Relaxed structures: P31c Si3N4(10-10) on R-3c LaAlO3(10-14)

1 cell of Si3N4(10-10) on 1 of LaAlO3(10-14), with [0001] along [1-210]; the film is strained by −2.4% and −4.7% in the plane and +2.3% along its normal. The learned potential PET-MAD placed the film on the substrate, for up to three pairs of terminations. DFT then relaxed up to 6 Å on each side of the interface, with the rest of the substrate held and the rest of the film rigid, and the same atoms of each slab alone.

The interface (14 Al, 14 La, 48 N, 42 O and 36 Si atoms), relaxed in r2SCAN+rVV10:
154
Lattice="5.3496 0 0 0 7.5583 0 0 0 53.76" pbc="T T F"
O 4.331 3.742 7.259
O 4.316 7.544 7.303
O 2.484 1.871 8.167
O 2.603 5.635 8.227
La 5.268 5.641 8.225
La 5.292 1.87 8.261
Al 2.841 3.738 8.35
Al 2.821 7.549 8.372
O 1.249 7.492 9.449
O 1.307 3.794 9.525
O 3.873 0.053 9.843
O 3.935 3.668 9.776
O 5.26 5.645 10.947
O 0.126 1.863 10.985
La 2.646 1.879 11.01
Al 5.344 3.751 10.966
La 2.647 5.626 10.964
Al 0.007 7.535 10.965
O 1.434 7.44 12.207
O 4.011 3.67 12.32
O 1.331 3.849 12.31
O 4.123 0.06 12.428
La 0 1.868 13.641
O 2.524 1.868 13.641
Al 2.675 3.758 13.641
La 0 5.647 13.641
O 2.825 5.647 13.641
Al 2.675 7.537 13.641
O 4.087 3.655 14.901
O 1.262 7.434 14.901
O 3.937 0.089 15.051
O 1.413 3.868 15.051
O 0.15 1.875 16.311
La 2.675 1.875 16.311
Al 0 3.765 16.311
La 2.675 5.654 16.311
O 5.199 5.654 16.311
Al 0 7.544 16.311
O 3.937 3.662 17.57
O 1.413 7.441 17.57
O 4.087 0.096 17.721
O 1.262 3.875 17.721
La 0 1.882 18.98
O 2.524 1.882 18.98
Al 2.675 3.772 18.98
La 0 5.662 18.98
O 2.825 5.662 18.98
Al 2.675 7.551 18.98
O 4.086 3.657 20.25
O 1.28 7.527 20.26
O 3.95 0.102 20.385
O 1.415 3.801 20.414
O 5.298 5.665 21.485
La 2.64 5.662 21.63
Al 5.349 7.53 21.637
La 2.687 1.919 21.657
Al 5.338 3.794 21.679
O 0.047 1.88 21.762
O 3.885 3.966 22.93
O 1.377 7.374 23.008
O 4 7.411 23.063
O 1.27 3.918 23.164
O 2.771 1.887 24.004
La 5.215 5.663 24.152
La 0.085 1.781 24.292
Al 2.792 0.131 24.458
Al 2.669 3.636 24.604
O 2.63 5.634 25.075
O 4.24 3.446 25.551
O 4.239 0.326 25.828
N 1.636 0.268 25.892
N 1.458 3.034 26.04
N 0.247 5.513 26.303
Si 1.729 6.22 26.485
Si 0.061 3.897 26.626
Si 1.744 1.595 26.971
Si 4.401 0.503 27.487
N 0.387 1.436 27.981
N 3.071 1.456 28.025
N 1.842 5.998 28.193
N 5.119 3.964 28.282
N 4.412 6.707 28.552
Si 0.269 5.525 28.806
Si 0.177 2.614 29.227
Si 2.961 6.408 29.406
Si 2.864 1.691 29.74
N 1.659 2.839 30.058
N 2.511 0.159 30.416
N 4.35 2.26 30.387
N 3.195 5.144 30.543
N 0.508 5.235 30.519
Si 1.827 4.267 31.003
Si 4.534 5.272 31.582
Si 4.487 2.388 32.092
Si 2.849 7.539 32.106
N 4.337 6.744 32.408
N 3.119 1.569 32.676
N 1.82 3.985 32.717
N 4.495 3.983 32.72
N 0.445 1.567 32.761
N 1.664 6.746 33.032
Si 1.81 2.389 33.344
Si 0.173 7.539 33.332
Si 1.821 5.267 33.857
Si 4.484 4.253 34.429
N 0.473 5.166 34.892
N 3.136 5.179 34.919
N 5.209 0.172 35.016
N 1.705 2.297 35.065
N 4.361 2.845 35.387
Si 0.221 1.7 35.692
Si 0.215 6.413 36.053
Si 2.892 2.633 36.244
Si 2.895 5.478 36.608
N 1.685 6.624 36.91
N 4.38 6.076 37.233
N 2.536 3.95 37.282
N 0.464 1.403 37.381
N 3.151 1.384 37.404
Si 1.811 0.474 37.868
Si 4.496 1.488 38.442
Si 2.849 3.76 38.968
Si 4.487 6.167 38.953
N 4.337 2.965 39.269
N 3.119 5.348 39.537
N 1.82 0.206 39.578
N 4.495 0.204 39.581
N 0.445 5.346 39.622
N 1.664 2.967 39.893
Si 0.173 3.76 40.193
Si 1.81 6.169 40.206
Si 1.821 1.488 40.718
Si 4.434 0.454 41.297
N 0.447 1.365 41.713
N 3.109 1.404 41.799
N 5.192 3.977 41.856
N 1.707 6.116 41.937
N 4.263 6.607 42.246
Si 0.191 5.542 42.488
Si 0.219 2.63 42.827
Si 2.848 6.343 43.249
Si 2.888 1.701 43.488
N 1.657 2.849 43.727
N 4.417 2.28 44.011
N 0.464 5.455 44.139
N 2.664 0.184 44.295
N 3.097 5.024 44.47
Si 1.55 4.259 44.709
Si 4.608 5.317 45.381
Si 4.63 2.581 45.673
Si 3.448 0.231 45.868
N 0.27 3.899 45.987
N 4.349 6.564 46.419
N 3.539 1.761 46.538

The strained slab of P31c Si3N4(10-10) alone (48 N and 36 Si atoms), relaxed in r2SCAN+rVV10:
84
Lattice="5.3496 0 0 0 7.5583 0 0 0 34.56" pbc="T T F"
N 0.868 5.529 6.885
N 1.66 2.776 6.99
N 2.932 0.128 7.44
Si 0.78 4.007 7.554
Si 1.949 6.363 7.748
Si 1.928 1.542 8.043
Si 4.213 0.479 8.707
N 0.409 1.248 8.945
N 5.337 3.963 9.118
N 3.134 1.682 9.286
N 1.724 6.068 9.411
N 4.316 6.62 9.681
Si 0.201 5.479 9.938
Si 0.162 2.567 10.171
Si 2.88 6.413 10.595
Si 2.86 1.767 10.939
N 1.578 2.829 11.175
N 4.378 2.341 11.487
N 2.524 0.201 11.57
N 0.413 5.181 11.626
N 3.106 5.148 11.711
Si 1.742 4.237 12.128
Si 4.473 5.262 12.718
Si 4.488 2.39 13.222
Si 2.85 7.541 13.236
N 4.339 6.746 13.537
N 3.121 1.571 13.806
N 1.822 3.986 13.847
N 4.497 3.985 13.85
N 0.446 1.568 13.89
N 1.665 6.747 14.162
Si 1.812 2.391 14.474
Si 0.175 7.541 14.461
Si 1.822 5.269 14.986
Si 4.485 4.255 15.558
N 0.474 5.168 16.022
N 3.138 5.181 16.048
N 5.21 0.174 16.145
N 1.706 2.299 16.194
N 4.363 2.847 16.517
Si 0.223 1.702 16.821
Si 0.217 6.414 17.183
Si 2.893 2.634 17.374
Si 2.896 5.48 17.737
N 1.687 6.626 18.04
N 2.537 3.951 18.412
N 4.381 6.078 18.363
N 0.465 1.404 18.511
N 3.152 1.385 18.533
Si 1.812 0.476 18.998
Si 4.498 1.49 19.571
Si 2.85 3.762 20.097
Si 4.488 6.169 20.083
N 4.339 2.967 20.398
N 1.822 0.207 20.708
N 4.497 0.206 20.71
N 3.121 5.35 20.667
N 0.446 5.348 20.751
N 1.665 2.968 21.023
Si 0.175 3.761 21.322
Si 1.812 6.17 21.335
Si 1.822 1.49 21.847
Si 4.435 0.456 22.426
N 0.448 1.367 22.843
N 3.111 1.406 22.928
N 5.194 3.978 22.986
N 1.708 6.117 23.067
N 4.264 6.609 23.375
Si 0.193 5.543 23.617
Si 0.22 2.632 23.956
Si 2.849 6.345 24.379
Si 2.889 1.703 24.617
N 1.658 2.851 24.857
N 4.419 2.282 25.141
N 0.466 5.456 25.269
N 2.666 0.186 25.425
N 3.099 5.026 25.599
Si 1.551 4.261 25.838
Si 4.61 5.319 26.511
Si 4.632 2.583 26.802
Si 3.45 0.233 26.998
N 0.271 3.901 27.117
N 4.35 6.566 27.548
N 3.541 1.762 27.667

The interface (14 Al, 14 La, 48 N, 42 O and 36 Si atoms), relaxed in r2SCAN+rVV10:
154
Lattice="5.3496 0 0 0 7.5583 0 0 0 53.76" pbc="T T F"
O 1.676 3.75 7.254
O 3.669 7.53 7.256
O 0.037 1.844 8.228
La 2.666 1.843 8.204
La 2.683 5.625 8.204
O 5.315 5.625 8.226
Al 0.211 3.741 8.345
Al 5.137 7.52 8.346
O 3.907 3.704 9.355
O 1.441 7.483 9.36
O 4.159 0.001 9.856
O 1.188 3.781 9.854
O 2.598 1.855 10.932
Al 2.676 3.744 10.937
O 2.753 5.633 10.933
Al 2.672 7.523 10.938
La 0.007 1.851 10.959
La 5.341 5.63 10.959
O 4.128 3.674 12.151
O 1.222 7.453 12.152
O 3.88 0.045 12.419
O 1.469 3.824 12.419
O 0.15 1.861 13.613
La 2.675 1.861 13.613
Al 0 3.75 13.613
La 2.675 5.64 13.613
O 5.199 5.64 13.613
Al 0 7.53 13.613
O 3.937 3.647 14.873
O 1.413 7.427 14.873
O 4.087 0.081 15.023
O 1.262 3.861 15.023
La 0 1.868 16.283
O 2.524 1.868 16.283
Al 2.675 3.758 16.283
La 0 5.647 16.283
O 2.825 5.647 16.283
Al 2.675 7.537 16.283
O 4.087 3.655 17.543
O 1.262 7.434 17.543
O 3.937 0.089 17.693
O 1.413 3.868 17.693
O 0.15 1.875 18.953
La 2.675 1.875 18.953
Al 0 3.765 18.953
La 2.675 5.654 18.953
O 5.199 5.654 18.953
Al 0 7.544 18.953
O 3.96 3.688 20.23
O 1.4 7.43 20.223
O 1.274 3.889 20.343
O 4.086 0.056 20.373
O 2.549 1.884 21.544
La 5.341 1.901 21.522
La 5.345 5.612 21.605
O 2.811 5.653 21.611
Al 2.655 3.802 21.671
Al 2.673 7.515 21.665
O 1.241 0.033 22.89
O 4.082 3.562 22.924
O 1.246 3.671 22.999
O 3.962 0.259 23.084
La 2.583 1.978 24.144
Al 5.326 7.391 24.119
Al 5.224 3.976 24.351
O 5.222 5.722 24.447
O 0.349 1.115 25.215
O 3.862 3.408 25.486
O 1.074 3.444 25.597
La 2.425 5.739 26.172
Si 0.796 2.077 26.531
N 2.368 1.704 27.044
Si 3.539 2.964 27.09
N 3.793 7.025 27.627
N 4.984 2.302 27.688
N 1.125 7.002 27.66
N 2.973 4.338 27.788
Si 2.467 0.305 28.198
Si 5.125 6.883 28.653
Si 5.111 2.184 29.422
Si 3.472 4.626 29.38
N 4.976 5.409 29.546
N 2.46 0.64 29.914
N 5.129 0.568 29.922
N 1.091 3.036 29.98
N 3.78 3.047 29.998
N 2.284 5.425 30.278
Si 0.786 4.636 30.535
Si 2.445 2.216 30.582
Si 2.435 6.912 31.068
Si 5.101 0.321 31.634
N 1.097 6.994 32.119
N 3.752 6.968 32.131
N 0.456 4.421 32.218
N 2.307 2.286 32.288
N 4.967 1.743 32.597
Si 0.827 2.888 32.902
Si 0.821 5.734 33.263
Si 3.497 1.956 33.454
Si 3.501 6.668 33.817
N 2.291 5.522 34.12
N 4.985 6.07 34.443
N 3.141 0.639 34.492
N 1.069 3.186 34.591
N 3.757 3.204 34.614
Si 2.416 4.114 35.078
Si 5.102 3.1 35.652
Si 3.454 0.828 36.177
Si 5.092 5.979 36.163
N 4.943 1.623 36.478
N 3.725 6.798 36.747
N 2.426 4.383 36.788
N 5.101 4.384 36.791
N 1.05 6.801 36.831
N 2.27 1.622 37.103
Si 0.779 0.828 37.403
Si 2.416 5.978 37.415
Si 2.426 3.1 37.927
Si 5.089 4.114 38.5
N 1.078 3.201 38.963
N 3.742 3.188 38.989
N 0.465 0.637 39.087
N 2.31 6.07 39.135
N 4.967 5.522 39.458
Si 0.827 6.667 39.763
Si 0.821 1.955 40.124
Si 3.497 5.735 40.315
Si 3.501 2.889 40.678
N 2.291 1.743 40.981
N 4.985 2.291 41.304
N 3.141 4.418 41.353
N 1.066 6.929 41.444
N 3.766 6.994 41.424
Si 2.411 0.308 41.899
Si 5.08 6.859 42.493
Si 5.053 2.199 43.027
Si 3.417 4.61 43.07
N 4.883 5.448 43.419
N 3.643 2.986 43.532
N 2.407 0.556 43.582
N 5.043 0.594 43.6
N 0.888 2.917 43.99
N 2.238 5.316 44.046
Si 2.36 2.15 44.154
Si 2.4 6.841 44.746
Si 0.609 5.165 44.786
Si 5.103 0.188 45.283
N 0.962 6.722 45.578
Si 0.604 2.902 45.821
N 2.234 2.235 45.95
N 3.565 7.243 45.915
N 0.043 4.363 46.124
N 5.034 1.582 46.346
Si 3.41 1.255 46.518

The strained slab of P31c Si3N4(10-10) alone (48 N and 36 Si atoms), relaxed in r2SCAN+rVV10:
84
Lattice="5.3496 0 0 0 7.5583 0 0 0 33.6" pbc="T T F"
Si 0.742 1.266 7.095
N 2.36 1.585 7.224
N 2.734 4.369 7.432
N 4.912 2.245 7.614
Si 3.285 2.903 7.749
N 0.888 7.252 7.674
N 3.639 6.712 7.997
Si 2.437 0.186 8.292
Si 3.285 5.15 8.793
Si 5.073 6.835 8.84
Si 5.039 2.143 9.42
N 4.906 5.311 9.537
N 3.557 2.911 9.568
N 2.366 0.589 9.98
N 5.073 0.551 10.006
N 0.962 2.98 10.053
N 2.197 5.445 10.147
Si 0.736 4.604 10.513
Si 2.377 2.197 10.552
Si 2.401 6.849 11.089
Si 5.08 0.295 11.693
N 3.731 6.923 12.148
N 0.467 4.414 12.224
N 1.087 6.983 12.161
N 2.333 2.32 12.273
N 4.962 1.732 12.613
Si 0.822 2.877 12.917
Si 0.817 5.722 13.279
Si 3.493 1.944 13.47
Si 3.496 6.657 13.833
N 2.286 5.511 14.136
N 3.137 0.627 14.508
N 4.981 6.059 14.459
N 1.065 3.174 14.607
N 3.752 3.193 14.629
Si 2.412 4.103 15.094
Si 5.097 3.089 15.667
Si 3.45 0.817 16.193
Si 5.088 5.968 16.178
N 4.938 1.612 16.494
N 2.421 4.371 16.804
N 5.096 4.373 16.806
N 1.046 6.789 16.847
N 3.72 6.787 16.763
N 2.265 1.61 17.119
Si 0.774 0.817 17.418
Si 2.411 5.966 17.431
Si 2.422 3.089 17.943
Si 5.085 4.103 18.515
N 1.074 3.19 18.979
N 3.737 3.177 19.005
N 0.46 0.626 19.102
N 2.306 6.059 19.151
N 4.962 5.511 19.474
Si 0.822 6.656 19.778
Si 0.817 1.943 20.14
Si 3.493 5.723 20.331
Si 3.496 2.878 20.694
N 2.286 1.732 20.997
N 4.981 2.28 21.32
N 3.137 4.406 21.369
N 3.761 6.982 21.439
N 1.061 6.918 21.46
Si 2.406 0.296 21.915
Si 5.075 6.848 22.509
Si 5.048 2.188 23.043
Si 3.412 4.599 23.086
N 4.879 5.437 23.434
N 3.638 2.975 23.548
N 2.402 0.545 23.598
N 5.038 0.583 23.615
N 0.883 2.906 24.006
N 2.234 5.305 24.062
Si 2.356 2.139 24.169
Si 0.605 5.153 24.802
Si 2.395 6.829 24.761
Si 5.099 0.177 25.299
N 0.957 6.711 25.594
Si 0.599 2.891 25.837
N 3.561 7.231 25.931
N 2.229 2.224 25.966
N 0.039 4.352 26.14
N 5.029 1.571 26.362
Si 3.405 1.244 26.534

The interface (14 Al, 14 La, 48 N, 42 O and 36 Si atoms), relaxed in r2SCAN+rVV10:
154
Lattice="5.3496 0 0 0 7.5583 0 0 0 53.76" pbc="T T F"
O 3.652 3.746 7.248
O 1.693 7.523 7.246
O 0.055 1.879 8.209
La 2.665 1.887 8.213
La 2.684 5.663 8.212
O 5.296 5.656 8.211
Al 5.129 3.759 8.333
Al 0.22 7.539 8.332
O 3.93 0.034 9.39
O 1.417 3.813 9.395
O 4.14 3.696 9.822
O 1.208 7.476 9.821
O 2.571 1.865 10.939
Al 2.689 3.753 10.945
O 2.78 5.645 10.937
Al 2.66 7.532 10.944
La 0.002 1.863 10.961
La 5.347 5.641 10.962
O 4.055 0.058 12.234
O 1.296 3.838 12.237
O 3.959 3.661 12.344
O 1.392 7.439 12.346
O 0.15 1.861 13.619
La 2.675 1.861 13.619
Al 0 3.75 13.619
La 2.675 5.64 13.619
O 5.199 5.64 13.619
Al 0 7.53 13.619
O 3.937 3.647 14.879
O 1.413 7.427 14.879
O 4.087 0.081 15.029
O 1.262 3.861 15.029
La 0 1.868 16.289
O 2.524 1.868 16.289
Al 2.675 3.758 16.289
La 0 5.647 16.289
O 2.825 5.647 16.289
Al 2.675 7.537 16.289
O 4.087 3.655 17.549
O 1.262 7.434 17.549
O 3.937 0.089 17.699
O 1.413 3.868 17.699
O 0.15 1.875 18.959
La 2.675 1.875 18.959
Al 0 3.765 18.959
La 2.675 5.654 18.959
O 5.199 5.654 18.959
Al 0 7.544 18.959
O 4.056 0.067 20.329
O 3.976 3.68 20.266
O 1.288 3.899 20.343
O 1.37 7.423 20.258
La 5.347 1.866 21.527
O 2.539 1.871 21.55
La 0.006 5.715 21.613
O 2.833 5.661 21.613
Al 2.664 3.802 21.672
Al 2.679 7.514 21.675
O 1.224 0.07 22.962
O 4.06 0.221 22.967
O 4.03 3.493 23.016
O 1.322 3.735 22.983
La 2.588 1.786 24.149
Al 5.341 3.926 24.126
Al 5.203 7.339 24.361
O 5.187 5.593 24.453
O 0.303 2.631 25.224
O 3.85 0.34 25.507
O 1.07 0.319 25.582
La 2.428 5.578 26.179
Si 0.779 1.677 26.532
N 2.353 2.053 27.046
Si 3.525 0.791 27.103
N 3.783 4.287 27.635
N 4.975 1.446 27.696
N 1.115 4.315 27.664
N 2.954 6.977 27.802
Si 2.454 3.451 28.204
Si 5.115 4.43 28.66
Si 5.102 1.569 29.43
Si 3.461 6.687 29.39
N 4.965 5.904 29.554
N 2.45 3.115 29.92
N 5.119 3.186 29.928
N 1.083 0.717 29.988
N 3.771 0.706 30.007
N 2.274 5.887 30.289
Si 0.776 6.676 30.543
Si 2.435 1.539 30.59
Si 2.426 4.399 31.076
Si 5.093 3.431 31.641
N 1.088 4.316 32.127
N 3.743 4.343 32.138
N 0.448 6.89 32.226
N 2.3 1.468 32.297
N 4.96 2.01 32.605
Si 0.821 0.865 32.909
Si 0.815 5.577 33.271
Si 3.491 1.797 33.462
Si 3.494 4.643 33.825
N 2.285 5.789 34.127
N 3.135 3.114 34.5
N 4.979 5.241 34.451
N 3.75 0.548 34.621
N 1.063 0.567 34.599
Si 2.41 7.197 35.086
Si 5.096 0.653 35.659
Si 3.448 2.925 36.185
Si 5.086 5.332 36.17
N 4.937 2.13 36.486
N 1.044 4.511 36.839
N 3.719 4.513 36.755
N 2.419 6.928 36.796
N 5.095 6.927 36.798
N 2.263 2.131 37.111
Si 0.773 2.925 37.41
Si 2.41 5.333 37.423
Si 2.42 0.653 37.935
Si 5.083 7.197 38.507
N 1.072 0.552 38.971
N 3.735 0.565 38.997
N 0.458 3.116 39.094
N 2.304 5.241 39.143
N 4.96 5.789 39.466
Si 0.821 4.644 39.77
Si 0.815 1.798 40.132
Si 3.491 5.576 40.323
Si 3.494 0.864 40.686
N 2.285 2.01 40.989
N 4.979 1.462 41.312
N 3.759 4.317 41.431
N 3.135 6.893 41.361
N 1.059 4.381 41.452
Si 2.405 3.445 41.907
Si 5.074 4.452 42.501
Si 5.047 1.554 43.035
Si 3.411 6.701 43.078
N 4.877 5.863 43.426
N 3.636 0.767 43.54
N 2.4 3.196 43.59
N 5.037 3.159 43.607
N 0.881 0.836 43.998
N 2.232 5.995 44.054
Si 2.354 1.603 44.161
Si 2.393 4.47 44.753
Si 0.603 6.146 44.794
Si 5.097 3.564 45.291
N 0.955 4.589 45.586
Si 0.597 0.851 45.829
N 3.559 4.068 45.923
N 2.227 1.518 45.958
N 0.037 6.948 46.132
N 5.028 2.171 46.354
Si 3.403 2.498 46.526
